Relaxed structures from a DFT study of the gas-phase protolysis Rh(CH2CHCH2)3 + CH3OH → Rh(CH2CHCH2)2(CH3O) + CH3CHCH2

They can include metastable forms and fragments. Learned potentials proposed many of the starting structures.

A free molecule (7 C, 13 H, 1 O and 1 Rh atoms, singlet), relaxed in ωB97X-D3(BJ):
22
pbc="F F F"
Rh -0.388 -0.045 0.161
C -0.811 1.206 1.86
H -1.889 1.384 1.746
H -0.491 0.957 2.876
C 0.1 1.846 0.988
H 1.144 1.969 1.295
C -0.249 1.995 -0.38
H -1.286 2.25 -0.644
H 0.504 2.332 -1.097
C -0.638 -2.197 0.767
H -1.492 -2.511 1.374
H -0.565 -2.582 -0.254
C 0.449 -1.594 1.387
H 0.434 -1.405 2.465
C 1.406 -0.909 0.551
H 1.71 -1.378 -0.392
H 2.174 -0.301 1.041
C -0.013 -0.18 -2.769
H -0.616 0.731 -2.966
H 1.048 0.144 -2.696
H -0.094 -0.823 -3.668
O -0.436 -0.891 -1.644

The products' complex (10 C, 19 H, 1 O and 1 Rh atoms, singlet), relaxed in ωB97X-D3(BJ):
31
pbc="F F F"
Rh 0.327 0.002 0.402
C 0.277 1.541 1.929
H 1 1.503 2.751
H -0.752 1.712 2.251
C 0.727 2.075 0.687
H 1.784 2.326 0.557
C -0.087 1.956 -0.455
H 0.337 2.196 -1.433
H -1.17 2.07 -0.369
C -2.513 -0.258 -1.393
H -3.404 -0.827 -1.707
H -2.804 0.798 -1.287
C -1.988 -0.835 -0.115
H -1.664 -1.878 -0.174
C -2.023 -0.225 1.096
H -2.442 0.781 1.197
H -1.808 -0.765 2.02
C 2.383 -0.35 0.507
H 3.07 0.454 0.789
H 2.605 -0.859 -0.435
C 1.765 -1.096 1.563
H 1.877 -0.768 2.601
C 0.761 -2.006 1.23
H 0.785 -2.529 0.27
H 0.138 -2.422 2.028
C 0.922 -0.43 -2.479
H 1.128 -1.153 -3.296
H 1.869 0.135 -2.306
H 0.197 0.311 -2.89
O 0.46 -1.099 -1.356
H -1.757 -0.361 -2.183
